Relaxed point defects in Ta3Rb3W13S32 (P-6m2)

Each is one defect in a periodic cell, named by the atoms that it adds and removes. Nearby atoms may have rearranged, and its site needn't be the most stable one. Unless it was free, the lattice is the bulk crystal's, which may come from another functional.

One Ta vacancy (Rb6S64Ta5W26, charge +1), relaxed in r2SCAN+rVV10:
101
Lattice="6.4044 -11.0928 0 -6.4044 -11.0928 0 0 0 -17.1038" pbc="T T T"
W -1.552 -8.285 -17.096
S -1.588 -17.6 -15.556
S 1.54 -17.615 -15.559
S 0.041 -14.811 -15.582
S 3.231 -14.735 -15.58
S -1.638 -12.031 -15.551
S 1.649 -12.019 -15.551
S -3.209 -9.203 -15.575
S 1.591 -6.496 -15.553
S -0.031 -3.707 -15.576
S -0.023 -20.367 -15.545
S -3.206 -14.741 -15.55
S -4.813 -12.008 -15.548
S 4.819 -11.987 -15.548
S 3.212 -9.251 -15.539
S 0.032 -9.231 -15.544
S -1.544 -6.518 -15.549
Rb -3.197 -16.633 -12.795
Rb 3.192 -16.64 -12.84
Rb 0.002 -11.107 -12.793
S 0 -20.354 -10.11
S -1.565 -17.594 -10.11
S 1.567 -17.593 -10.112
S 0.001 -14.791 -10.107
S -3.21 -14.746 -10.109
S 3.21 -14.748 -10.11
S -4.818 -12.01 -10.11
S -1.645 -12.034 -10.11
S 1.645 -12.035 -10.109
S 4.818 -12.01 -10.11
S -3.21 -9.248 -10.105
S 0 -9.212 -10.11
S 3.21 -9.249 -10.106
S -1.574 -6.488 -10.113
S 1.572 -6.489 -10.112
S -0.001 -3.69 -10.105
W 0.001 -16.631 -8.553
W -1.592 -13.869 -8.553
W 1.594 -13.871 -8.553
W -3.23 -11.086 -8.554
Ta 0 -11.094 -8.554
W 3.231 -11.087 -8.553
W -4.813 -8.343 -8.554
W -1.614 -8.324 -8.554
W 1.614 -8.325 -8.554
W 4.813 -8.345 -8.554
Ta -3.203 -5.546 -8.553
W -0.001 -5.533 -8.554
Ta 3.203 -5.546 -8.553
W -1.583 -2.752 -8.553
W 1.582 -2.751 -8.553
W 0 0 -8.553
S 0 -20.354 -6.997
S -1.565 -17.594 -6.997
S 1.567 -17.593 -6.995
S 0 -14.792 -7
S -3.21 -14.746 -6.998
S 3.21 -14.749 -6.996
S -4.818 -12.01 -6.997
S -1.645 -12.034 -6.997
S 1.645 -12.034 -6.997
S 4.818 -12.01 -6.996
S -3.21 -9.248 -7.002
S 0 -9.212 -6.997
S 3.21 -9.249 -7.001
S -1.574 -6.488 -6.994
S 1.572 -6.489 -6.995
S -0.001 -3.69 -7.001
Rb -3.193 -16.632 -4.313
Rb 3.191 -16.647 -4.269
Rb -0.003 -11.102 -4.316
S -0.022 -20.368 -1.563
S -1.583 -17.6 -1.554
S -3.208 -14.741 -1.562
S 3.213 -14.718 -1.556
S -4.811 -12.007 -1.562
S -1.641 -12.029 -1.56
S 1.645 -12.006 -1.566
S 4.819 -11.99 -1.566
S 0.024 -9.222 -1.564
S 3.212 -9.249 -1.573
S 1.595 -6.497 -1.558
S 1.556 -17.622 -1.54
S 0.036 -14.814 -1.538
S -3.207 -9.199 -1.526
S -1.544 -6.498 -1.547
S -0.032 -3.706 -1.534
W 1.534 -19.406 -0.003
W 0.019 -16.689 0
Ta -3.203 -16.631 -0.003
W -1.575 -13.876 -0.005
W 1.661 -13.85 -0.019
W 4.771 -13.815 0
W -6.397 -11.096 -0.004
W -3.227 -11.071 -0.002
Ta 0.002 -11.094 -0.004
W 3.232 -11.069 -0.005
W 4.797 -8.357 -0.003
W 1.635 -8.339 -0.004
W -0.014 -5.586 -0.007
W 1.573 -2.753 -0.003

One Ta vacancy (Rb6S64Ta5W26, charge -1, atomic moments summing to 1.7 μB), relaxed in r2SCAN+rVV10:
101
Lattice="6.4044 -11.0928 0 -6.4044 -11.0928 0 0 0 -17.1038" pbc="T T T"
W 1.536 -19.416 -17.099
W 0.001 -16.692 -17.101
S 1.525 -17.625 -15.56
S 0.045 -14.813 -15.574
S -3.207 -14.743 -15.551
S 3.219 -14.713 -15.585
S -4.814 -12.011 -15.552
S 1.645 -12.01 -15.55
S 4.818 -11.99 -15.55
S -3.206 -9.203 -15.572
S -1.542 -6.504 -15.575
S -0.036 -3.71 -15.579
S -0.025 -20.37 -15.544
S -1.594 -17.606 -15.548
S -1.642 -12.034 -15.55
S 3.21 -9.251 -15.538
S 0.027 -9.227 -15.545
S 1.596 -6.501 -15.548
Rb -3.198 -16.631 -12.866
Rb 3.201 -16.634 -12.949
Rb -0.001 -11.105 -12.865
S 0.001 -20.352 -10.111
S -1.567 -17.592 -10.114
S 1.571 -17.591 -10.117
S 0.002 -14.792 -10.107
S 3.21 -14.752 -10.115
S -3.208 -14.75 -10.112
S -4.816 -12.011 -10.111
S -1.641 -12.033 -10.113
S 1.643 -12.034 -10.113
S 4.817 -12.012 -10.111
S -3.208 -9.248 -10.106
S 0 -9.214 -10.115
S 3.209 -9.249 -10.106
S -1.575 -6.487 -10.118
S 1.574 -6.488 -10.116
S 0 -3.692 -10.105
W 0.003 -16.632 -8.554
W -1.592 -13.87 -8.554
W 1.597 -13.871 -8.553
W -3.227 -11.088 -8.554
Ta 0.001 -11.092 -8.554
W 3.229 -11.089 -8.554
W -4.811 -8.341 -8.554
W -1.613 -8.324 -8.554
W 1.615 -8.326 -8.554
W 4.813 -8.343 -8.554
Ta -3.2 -5.547 -8.554
W -0.001 -5.534 -8.553
Ta 3.202 -5.547 -8.554
W -1.586 -2.754 -8.553
W 1.585 -2.753 -8.553
W 0.001 0 -8.554
S 0.001 -20.352 -6.997
S -1.566 -17.592 -6.994
S 1.571 -17.591 -6.991
S 0.002 -14.792 -7
S 3.21 -14.753 -6.992
S -3.208 -14.75 -6.995
S -4.816 -12.011 -6.996
S -1.641 -12.033 -6.994
S 1.642 -12.034 -6.994
S 4.817 -12.012 -6.996
S -3.208 -9.248 -7.002
S 0 -9.214 -6.993
S 3.21 -9.249 -7.001
S -1.575 -6.487 -6.989
S 1.574 -6.488 -6.991
S 0 -3.692 -7.002
Rb -3.193 -16.632 -4.242
Rb 3.195 -16.642 -4.16
Rb -0.004 -11.103 -4.245
S -0.02 -20.365 -1.561
S -1.588 -17.605 -1.558
S -3.205 -14.743 -1.561
S 3.219 -14.692 -1.556
S -4.812 -12.009 -1.559
S -1.643 -12.034 -1.559
S 1.643 -12.005 -1.564
S 4.821 -11.983 -1.566
S 0.026 -9.226 -1.565
S 3.212 -9.249 -1.573
S 1.599 -6.502 -1.565
S 1.544 -17.614 -1.518
S 0.043 -14.817 -1.536
S -3.209 -9.2 -1.531
S -1.539 -6.505 -1.538
S -0.032 -3.711 -1.54
Ta -3.202 -16.637 -0.003
W -1.575 -13.878 -0.003
W 1.648 -13.839 -0.008
W 4.779 -13.81 -0.011
W -6.402 -11.093 -0.003
W -3.226 -11.071 -0.002
Ta 0.001 -11.093 -0.003
W 3.231 -11.066 -0.005
W 4.795 -8.357 -0.001
W -1.557 -8.297 -0.002
W 1.637 -8.339 -0.004
W 0.003 -5.588 -0.006
W 1.575 -2.758 -0.005

One Ta vacancy (Rb6S64Ta5W26, charge -3), loosely relaxed in r2SCAN+rVV10:
101
Lattice="6.4044 -11.0928 0 -6.4044 -11.0928 0 0 0 -17.1038" pbc="T T T"
W 1.524 -19.415 -17.101
W -0.006 -16.659 -17.101
S 1.52 -17.624 -15.572
S 0.032 -14.803 -15.558
S -3.209 -14.74 -15.552
S 3.218 -14.726 -15.601
S -4.814 -12.005 -15.553
S -1.648 -12.03 -15.551
S 1.646 -12.021 -15.555
S 4.819 -11.993 -15.55
S -3.205 -9.191 -15.573
S -1.529 -6.509 -15.589
S -0.033 -3.708 -15.573
S -0.028 -20.371 -15.54
S -1.587 -17.604 -15.548
S 3.211 -9.253 -15.536
S 0.034 -9.231 -15.542
S 1.6 -6.502 -15.547
Rb -3.201 -5.549 -13.046
Rb -3.192 -16.631 -12.929
Rb 0.004 -11.118 -12.927
S 0.001 -20.353 -10.111
S -1.567 -17.59 -10.115
S 1.571 -17.589 -10.118
S -3.207 -14.753 -10.114
S 0.002 -14.788 -10.117
S 3.207 -14.757 -10.117
S -4.816 -12.009 -10.111
S -1.64 -12.033 -10.115
S 1.641 -12.034 -10.114
S 4.816 -12.01 -10.111
S -3.206 -9.244 -10.108
S 0 -9.217 -10.116
S 3.208 -9.245 -10.108
S -1.577 -6.485 -10.12
S 1.575 -6.486 -10.118
S -0.001 -3.688 -10.102
W 0.003 -16.618 -8.554
W -1.589 -13.876 -8.554
W 1.593 -13.876 -8.553
W -4.813 -13.845 -8.553
W 4.811 -13.847 -8.553
W -3.227 -11.081 -8.553
Ta 0.001 -11.094 -8.554
W 3.228 -11.083 -8.553
W -4.812 -8.344 -8.554
W -1.61 -8.324 -8.554
W 1.611 -8.326 -8.553
W 4.814 -8.345 -8.554
Ta -3.202 -5.548 -8.554
W -0.001 -5.533 -8.553
Ta 3.203 -5.548 -8.554
W 0 0.001 -8.553
S 0.001 -20.353 -6.996
S -1.566 -17.59 -6.992
S 1.57 -17.589 -6.99
S -3.206 -14.753 -6.992
S 0.002 -14.788 -6.99
S 3.207 -14.757 -6.989
S -4.816 -12.009 -6.995
S -1.64 -12.033 -6.992
S 1.641 -12.034 -6.992
S 4.816 -12.01 -6.995
S -3.207 -9.244 -6.998
S 0 -9.217 -6.991
S 3.208 -9.245 -6.999
S -1.577 -6.485 -6.986
S 1.575 -6.486 -6.989
S -0.001 -3.688 -7.004
Rb -3.185 -16.632 -4.18
Rb 0.002 -11.118 -4.183
Rb -3.21 -5.559 -4.065
S -0.024 -20.366 -1.566
S -1.581 -17.603 -1.558
S 0.03 -14.808 -1.551
S -3.208 -14.739 -1.559
S -4.813 -12.004 -1.557
S -1.648 -12.029 -1.559
S 1.644 -12.017 -1.558
S 4.821 -11.988 -1.565
S 3.213 -9.251 -1.575
S 0.033 -9.231 -1.569
S 1.602 -6.503 -1.566
S 1.538 -17.614 -1.506
S 3.218 -14.708 -1.537
S -3.208 -9.189 -1.533
S -1.525 -6.511 -1.529
S -0.03 -3.708 -1.544
Ta -3.199 -16.642 -0.004
W -1.578 -13.873 -0.003
W 1.624 -13.858 -0.008
W 4.784 -13.815 -0.009
W -3.228 -11.063 -0.002
Ta 0.005 -11.093 -0.003
W 3.234 -11.066 -0.005
W 6.4 -11.088 -0.003
W 4.794 -8.36 -0.002
W -1.546 -8.306 -0.004
W 1.642 -8.343 -0.004
W 0.017 -5.573 -0.006
W 1.573 -2.754 -0.005

One Ta vacancy (Rb6S64Ta5W26, charge -5, atomic moments summing to 1.6 μB), relaxed in r2SCAN+rVV10:
101
Lattice="6.4044 -11.0928 0 -6.4044 -11.0928 0 0 0 -17.1038" pbc="T T T"
S -1.576 -17.598 -15.551
S 1.549 -17.617 -15.569
S 0.019 -14.801 -15.554
S 3.216 -14.78 -15.592
S -4.815 -12.001 -15.552
S 1.646 -12.036 -15.551
S -3.206 -9.181 -15.587
S -1.551 -6.509 -15.561
S -0.028 -3.706 -15.569
S -0.035 -20.369 -15.536
S -3.211 -14.742 -15.548
S -1.646 -12.024 -15.548
S 4.813 -12.007 -15.546
S 3.209 -9.255 -15.541
S 0.039 -9.235 -15.531
S 1.591 -6.496 -15.544
Rb 3.15 -16.649 -12.953
Rb -3.133 -16.624 -12.856
Rb 0.006 -11.174 -12.85
S 0.012 -14.763 -10.303
S 0.001 -20.357 -10.112
S -1.531 -17.581 -10.096
S 1.536 -17.581 -10.095
S -3.185 -14.733 -10.102
S 3.19 -14.743 -10.106
S -1.649 -12.055 -10.094
S 1.646 -12.05 -10.098
S -4.819 -12.005 -10.114
S 4.817 -12.007 -10.115
S -3.196 -9.234 -10.134
S 0.001 -9.216 -10.114
S 3.202 -9.237 -10.126
S -1.583 -6.478 -10.119
S 1.586 -6.478 -10.117
S 0 -3.689 -10.105
Ta -3.185 -16.633 -8.554
Ta 3.191 -16.638 -8.554
W 0.001 -16.425 -8.554
W -1.445 -13.956 -8.554
W 1.472 -13.942 -8.554
Ta -0.001 -11.095 -8.554
W 3.25 -11.061 -8.554
W 6.404 -11.092 -8.554
W -3.255 -11.049 -8.554
W -4.801 -8.383 -8.554
W 4.81 -8.378 -8.554
W -1.616 -8.32 -8.554
W 1.618 -8.32 -8.554
W 0.001 -5.532 -8.554
W -1.58 -2.737 -8.554
W 1.575 -2.732 -8.554
S 0.001 -20.357 -6.997
S -1.531 -17.581 -7.012
S 1.536 -17.582 -7.014
S -3.185 -14.733 -7.006
S 3.19 -14.743 -7.003
S -1.649 -12.055 -7.015
S 1.646 -12.05 -7.01
S -4.819 -12.005 -6.995
S 4.817 -12.007 -6.994
S -3.196 -9.234 -6.975
S 0.001 -9.216 -6.995
S 3.202 -9.237 -6.983
S -1.583 -6.479 -6.99
S 1.586 -6.478 -6.991
S 0 -3.688 -7.003
S 0.012 -14.763 -6.806
Rb -3.132 -16.624 -4.253
Rb 0.005 -11.174 -4.259
Rb 3.148 -16.653 -4.157
S -0.034 -20.368 -1.572
S -1.575 -17.598 -1.557
S 0.018 -14.802 -1.554
S -3.211 -14.742 -1.561
S -4.815 -12 -1.557
S -1.646 -12.024 -1.561
S 1.646 -12.035 -1.559
S 4.813 -12.005 -1.564
S 3.21 -9.255 -1.568
S 0.038 -9.235 -1.578
S 1.592 -6.497 -1.566
S 1.554 -17.615 -1.533
S 3.216 -14.775 -1.525
S -3.207 -9.181 -1.52
S -1.55 -6.51 -1.549
S -0.027 -3.706 -1.543
W 1.507 -19.411 -0.001
W 0 -16.638 -0.001
W -1.585 -13.868 -0.002
W 1.618 -13.879 -0.004
W 4.779 -13.832 -0.004
W -3.227 -11.064 -0.002
Ta 0.009 -11.095 -0.002
W 3.231 -11.08 -0.003
W 6.393 -11.09 -0.002
W 4.796 -8.36 -0.002
W -1.527 -8.303 -0.002
W 1.633 -8.343 -0.003
W 0.007 -5.558 -0.004
Ta 3.204 -5.549 -0.003
W 1.573 -2.751 -0.003

One Ta vacancy (Rb6S64Ta5W26, charge -2, atomic moments summing to 0.8 μB), relaxed in r2SCAN+rVV10:
101
Lattice="6.4044 -11.0928 0 -6.4044 -11.0928 0 0 0 -17.1038" pbc="T T T"
W 1.512 -19.396 -17.101
W 0.004 -16.633 -17.101
S -1.576 -17.596 -15.552
S 1.537 -17.612 -15.574
S -3.221 -14.736 -15.551
S 3.217 -14.737 -15.603
S -4.821 -12.005 -15.551
S -1.654 -12.023 -15.551
S 1.645 -12.033 -15.559
S -3.209 -9.183 -15.578
S -1.507 -6.524 -15.571
S -0.052 -3.714 -15.583
S -0.031 -20.367 -15.539
S 0.01 -14.792 -15.548
S 4.815 -11.986 -15.546
S 3.212 -9.253 -15.536
S 0.039 -9.236 -15.542
S 1.61 -6.505 -15.547
Rb -3.188 -5.55 -13.02
Rb -3.182 -16.628 -12.918
Rb 0.01 -11.123 -12.918
S 0.001 -20.352 -10.11
S -1.567 -17.591 -10.115
S 1.573 -17.59 -10.118
S -3.208 -14.751 -10.113
S 0.002 -14.792 -10.106
S 3.21 -14.754 -10.116
S -4.816 -12.011 -10.111
S -1.639 -12.033 -10.114
S 1.642 -12.034 -10.113
S 4.817 -12.012 -10.111
S -3.207 -9.248 -10.105
S 0.001 -9.215 -10.116
S 3.209 -9.249 -10.105
S -1.575 -6.487 -10.119
S 1.575 -6.488 -10.117
S 0 -3.692 -10.104
W 0.004 -16.633 -8.554
W -1.593 -13.869 -8.554
W 1.598 -13.871 -8.553
W -3.226 -11.089 -8.554
Ta 0.002 -11.093 -8.554
W 3.228 -11.089 -8.553
W -4.811 -8.339 -8.554
W -1.611 -8.324 -8.554
W 1.614 -8.325 -8.553
W 4.813 -8.342 -8.554
Ta -3.2 -5.548 -8.554
W 0 -5.535 -8.553
Ta 3.203 -5.548 -8.554
W -1.587 -2.755 -8.553
W 1.586 -2.754 -8.553
W 0.001 0 -8.553
S 0.001 -20.352 -6.997
S -1.567 -17.591 -6.993
S 1.572 -17.59 -6.99
S -3.208 -14.751 -6.994
S 0.002 -14.792 -7.001
S 3.21 -14.755 -6.99
S -4.816 -12.011 -6.996
S -1.639 -12.033 -6.993
S 1.642 -12.034 -6.993
S 4.817 -12.012 -6.996
S -3.207 -9.248 -7.002
S 0.001 -9.215 -6.991
S 3.209 -9.249 -7.002
S -1.575 -6.487 -6.988
S 1.575 -6.488 -6.989
S 0 -3.692 -7.002
Rb -3.177 -16.63 -4.19
Rb 0.006 -11.122 -4.192
Rb -3.195 -5.561 -4.09
S -0.027 -20.362 -1.566
S -1.57 -17.596 -1.555
S 0.007 -14.797 -1.561
S -3.22 -14.736 -1.56
S -4.819 -12.003 -1.56
S -1.655 -12.022 -1.558
S 1.643 -12.028 -1.554
S 4.817 -11.98 -1.57
S 3.214 -9.25 -1.575
S 0.037 -9.236 -1.568
S 1.612 -6.506 -1.566
S 1.555 -17.603 -1.504
S 3.216 -14.717 -1.538
S -3.211 -9.181 -1.527
S -1.505 -6.525 -1.542
S -0.049 -3.714 -1.534
Ta -3.194 -16.636 -0.004
W -1.59 -13.868 -0.003
W 1.599 -13.879 -0.008
W 4.75 -13.8 -0.01
W -3.237 -11.06 -0.002
Ta 0.004 -11.097 -0.003
W 3.236 -11.066 -0.005
W 6.4 -11.088 -0.004
W 4.796 -8.358 -0.002
W -1.538 -8.31 -0.002
W 1.644 -8.344 -0.004
W 0.021 -5.593 -0.006
W 1.562 -2.751 -0.005

One W vacancy (Rb6S64Ta6W25, charge -2, atomic moments summing to 1.6 μB), relaxed in r2SCAN+rVV10:
101
Lattice="6.4044 -11.0928 0 -6.4044 -11.0928 0 0 0 -17.1038" pbc="T T T"
S -1.603 -17.633 -15.575
S -3.201 -14.751 -15.555
S 0.004 -14.795 -15.553
S -1.642 -12.045 -15.552
S 1.656 -11.983 -15.577
S 3.289 -9.297 -15.575
S -1.567 -6.495 -15.565
S 0.049 -20.386 -15.539
S 1.555 -17.596 -15.547
S 3.204 -14.739 -15.548
S -4.796 -12.028 -15.537
S 4.867 -12.042 -15.537
S -3.228 -9.266 -15.544
S -0.065 -9.209 -15.543
S 1.533 -6.436 -15.532
S 0.001 -3.67 -15.541
Rb 0.018 -11.002 -12.946
Rb -3.176 -5.561 -12.926
Rb 3.142 -5.605 -12.944
S -0.001 -20.348 -10.111
S -1.571 -17.587 -10.116
S 1.568 -17.587 -10.116
S -0.001 -14.788 -10.106
S -3.209 -14.749 -10.116
S 3.207 -14.748 -10.115
S -4.816 -12.008 -10.111
S -1.639 -12.029 -10.117
S 1.638 -12.029 -10.116
S 4.815 -12.008 -10.112
S -3.209 -9.245 -10.106
S -0.001 -9.21 -10.114
S 3.208 -9.245 -10.106
S -1.576 -6.484 -10.117
S 1.572 -6.484 -10.116
S -0.001 -3.687 -10.106
W -0.001 -22.182 -8.554
W -0.001 -16.629 -8.554
Ta 3.201 -16.636 -8.554
W -1.596 -13.865 -8.554
W 1.594 -13.865 -8.554
W -3.226 -11.086 -8.554
Ta -0.001 -11.089 -8.554
W 3.225 -11.086 -8.554
W -4.813 -8.338 -8.554
W -1.615 -8.321 -8.554
W 1.612 -8.322 -8.554
W 4.811 -8.337 -8.554
W -0.001 -5.529 -8.554
Ta 3.201 -5.543 -8.554
W 1.587 -2.751 -8.554
W -1.587 -2.75 -8.554
S -0.001 -20.349 -6.997
S -1.571 -17.587 -6.991
S 1.568 -17.587 -6.992
S -0.002 -14.788 -7.002
S -3.209 -14.749 -6.992
S 3.207 -14.748 -6.993
S -4.816 -12.008 -6.997
S -1.639 -12.029 -6.991
S 1.638 -12.029 -6.992
S 4.815 -12.008 -6.997
S -3.21 -9.246 -7.002
S -0.001 -9.21 -6.994
S 3.207 -9.245 -7.002
S -1.576 -6.484 -6.991
S 1.572 -6.484 -6.992
S -0.001 -3.687 -7.003
Rb 0.017 -11.007 -4.164
Rb -3.177 -5.562 -4.182
Rb 3.14 -5.607 -4.164
S 0.049 -20.386 -1.57
S 1.555 -17.596 -1.562
S -3.201 -14.751 -1.553
S 0.004 -14.795 -1.556
S 3.204 -14.739 -1.561
S -4.796 -12.028 -1.572
S -1.642 -12.046 -1.558
S 4.867 -12.043 -1.572
S -3.228 -9.266 -1.566
S -0.067 -9.21 -1.569
S 1.533 -6.438 -1.574
S 0.001 -3.671 -1.567
S -1.603 -17.633 -1.533
S 1.657 -11.984 -1.533
S 3.289 -9.297 -1.534
S -1.566 -6.495 -1.543
W -0.014 -16.643 -0.002
Ta 3.193 -16.636 -0.002
W -1.584 -13.877 -0.003
W 1.595 -13.853 -0.003
W -6.366 -11.119 -0.003
W -3.23 -11.101 -0.003
W 3.325 -11.09 -0.003
Ta -0.039 -11.033 -0.004
W -4.803 -8.359 -0.003
W -1.655 -8.363 -0.003
W 4.86 -8.428 -0.003
Ta 3.129 -5.554 -0.002
W 0.009 -5.48 -0.002
W -1.57 -2.758 -0.003
W 1.589 -2.751 -0.002

One W vacancy (Rb6S64Ta6W25, charge -4, atomic moments summing to 1.6 μB), relaxed in r2SCAN+rVV10:
101
Lattice="6.4044 -11.0928 0 -6.4044 -11.0928 0 0 0 -17.1038" pbc="T T T"
S 0.025 -20.364 -15.553
S -3.208 -14.701 -15.579
S -4.855 -12.054 -15.564
S 1.665 -12.04 -15.553
S 4.815 -12.014 -15.554
S -3.186 -9.191 -15.583
S -0.04 -9.223 -15.572
S 3.207 -9.243 -15.556
S -1.567 -17.591 -15.547
S 1.564 -17.583 -15.549
S 0.046 -14.825 -15.525
S 3.213 -14.751 -15.533
S -1.562 -12.11 -15.536
S 1.578 -6.487 -15.54
S -1.556 -6.444 -15.533
S -0.029 -3.705 -15.536
Rb -3.175 -16.547 -12.928
Rb -0.083 -11.138 -12.939
Rb -3.246 -5.639 -12.911
S 0.009 -14.762 -10.181
S -0.007 -20.358 -10.11
S -1.563 -17.585 -10.112
S 1.542 -17.593 -10.102
S 3.198 -14.755 -10.114
S -3.207 -14.746 -10.11
S -4.822 -12.007 -10.114
S -1.654 -12.038 -10.105
S 1.633 -12.03 -10.114
S 4.808 -12.011 -10.114
S -3.203 -9.238 -10.131
S -0.005 -9.215 -10.116
S 3.202 -9.242 -10.111
S -1.582 -6.484 -10.116
S 1.576 -6.483 -10.122
S -0.004 -3.687 -10.101
Ta -3.201 -16.638 -8.554
Ta 3.191 -16.642 -8.554
W -0.014 -16.528 -8.554
W -1.545 -13.904 -8.554
W 1.562 -13.883 -8.554
W 4.809 -13.843 -8.554
W -3.247 -11.055 -8.554
Ta -0.007 -11.091 -8.554
W 3.226 -11.078 -8.554
W 6.398 -11.096 -8.554
W -4.802 -8.378 -8.554
W 4.81 -8.356 -8.554
W -1.621 -8.326 -8.554
W 1.609 -8.32 -8.554
W -0.001 -5.534 -8.554
W 1.583 -2.742 -8.554
S -0.007 -20.358 -6.998
S -1.563 -17.585 -6.996
S 1.542 -17.593 -7.006
S 3.198 -14.755 -6.994
S -3.206 -14.746 -6.998
S -4.822 -12.007 -6.994
S -1.654 -12.038 -7.004
S 1.633 -12.03 -6.994
S 4.808 -12.011 -6.994
S -3.203 -9.238 -6.977
S -0.005 -9.215 -6.992
S 3.202 -9.242 -6.997
S -1.582 -6.485 -6.992
S 1.576 -6.483 -6.986
S -0.004 -3.687 -7.006
S 0.009 -14.762 -6.927
Rb -3.174 -16.547 -4.179
Rb -0.087 -11.139 -4.168
Rb -3.246 -5.642 -4.197
S 0.024 -20.364 -1.555
S -1.567 -17.591 -1.56
S 1.563 -17.582 -1.559
S 0.045 -14.825 -1.581
S 3.213 -14.75 -1.574
S -1.563 -12.109 -1.568
S 1.665 -12.04 -1.554
S 4.815 -12.014 -1.553
S 3.207 -9.243 -1.551
S 1.578 -6.487 -1.567
S -1.555 -6.443 -1.575
S -0.028 -3.705 -1.571
S -3.208 -14.701 -1.527
S -4.854 -12.054 -1.542
S -3.186 -9.186 -1.532
S -0.039 -9.224 -1.536
W -1.579 -19.439 -0.002
Ta -3.203 -16.627 -0.001
W 0.012 -16.627 -0.002
W -1.493 -13.898 -0.001
W 1.61 -13.89 -0.002
Ta -0.011 -11.155 -0.002
W -6.395 -11.1 -0.002
W 3.237 -11.092 -0.002
W -4.791 -8.327 -0.003
W -1.672 -8.256 -0.003
W 1.603 -8.324 -0.002
Ta -3.193 -5.533 -0.002
W 0.004 -5.52 -0.002
W -1.594 -2.768 -0.002
W 1.503 -2.731 -0.001

One W vacancy (Rb6S64Ta6W25, charge -3, atomic moments summing to 0.8 μB), loosely relaxed in r2SCAN+rVV10:
101
Lattice="6.4044 -11.0928 0 -6.4044 -11.0928 0 0 0 -17.1038" pbc="T T T"
S -1.604 -17.635 -15.574
S -3.201 -14.754 -15.555
S 0.004 -14.799 -15.554
S -1.64 -12.047 -15.553
S 1.654 -11.988 -15.574
S 3.285 -9.297 -15.58
S -1.569 -6.497 -15.564
S 0.049 -20.388 -15.538
S 1.556 -17.599 -15.547
S 3.204 -14.744 -15.547
S -4.796 -12.029 -15.537
S 4.866 -12.045 -15.536
S -3.225 -9.267 -15.545
S -0.066 -9.215 -15.54
S 1.535 -6.437 -15.532
S -0.001 -3.672 -15.542
Rb 0.015 -11.022 -12.911
Rb -3.194 -5.57 -12.891
Rb 3.165 -5.605 -12.911
S 0.004 -14.767 -10.152
S -0.001 -20.352 -10.109
S -1.562 -17.583 -10.113
S 1.556 -17.587 -10.11
S -3.204 -14.749 -10.115
S 3.203 -14.748 -10.114
S -4.815 -12.005 -10.112
S -1.645 -12.03 -10.113
S 1.639 -12.027 -10.114
S 4.814 -12.005 -10.113
S -3.204 -9.236 -10.124
S -0.002 -9.209 -10.112
S 3.207 -9.238 -10.111
S -1.578 -6.481 -10.117
S 1.573 -6.481 -10.117
S 0 -3.681 -10.101
Ta -3.2 -16.635 -8.554
W -0.005 -16.561 -8.554
Ta 3.196 -16.636 -8.554
W -1.568 -13.886 -8.554
W 1.574 -13.875 -8.554
W -4.812 -13.838 -8.554
W 4.812 -13.838 -8.554
W -3.234 -11.06 -8.554
Ta -0.002 -11.089 -8.554
W 3.229 -11.073 -8.554
W 6.404 -11.091 -8.554
W -4.803 -8.36 -8.554
W -1.619 -8.321 -8.554
W 1.613 -8.319 -8.554
W 4.813 -8.347 -8.554
W -0.001 -5.527 -8.554
S -0.001 -20.352 -6.998
S -1.562 -17.583 -6.995
S 1.556 -17.587 -6.998
S 0.004 -14.767 -6.956
S -3.204 -14.749 -6.993
S 3.202 -14.748 -6.995
S -4.815 -12.005 -6.996
S -1.645 -12.03 -6.996
S 1.639 -12.027 -6.994
S 4.814 -12.005 -6.995
S -3.204 -9.237 -6.984
S -0.002 -9.209 -6.996
S 3.206 -9.238 -6.997
S -1.578 -6.481 -6.991
S 1.573 -6.481 -6.991
S 0 -3.681 -7.006
Rb 0.015 -11.025 -4.199
Rb -3.194 -5.57 -4.218
Rb 3.164 -5.607 -4.197
S 0.049 -20.388 -1.571
S 1.556 -17.599 -1.562
S -3.202 -14.754 -1.553
S 0.004 -14.799 -1.555
S 3.204 -14.744 -1.562
S -4.796 -12.03 -1.572
S -1.641 -12.048 -1.557
S 4.866 -12.045 -1.573
S -3.226 -9.267 -1.564
S -0.067 -9.216 -1.572
S 1.535 -6.438 -1.575
S -0.001 -3.673 -1.567
S -1.604 -17.635 -1.535
S 1.655 -11.988 -1.535
S 3.285 -9.297 -1.529
S -1.568 -6.496 -1.545
W -0.014 -16.647 -0.003
Ta 3.193 -16.639 -0.002
W -1.585 -13.879 -0.003
W 1.596 -13.857 -0.003
W -6.367 -11.121 -0.003
W -3.229 -11.103 -0.003
W 3.323 -11.093 -0.002
Ta -0.034 -11.037 -0.003
W -4.804 -8.363 -0.003
W -1.652 -8.362 -0.003
W 4.858 -8.429 -0.002
Ta 3.131 -5.559 -0.002
W 0.008 -5.482 -0.002
W -1.572 -2.76 -0.002
W 1.589 -2.752 -0.002
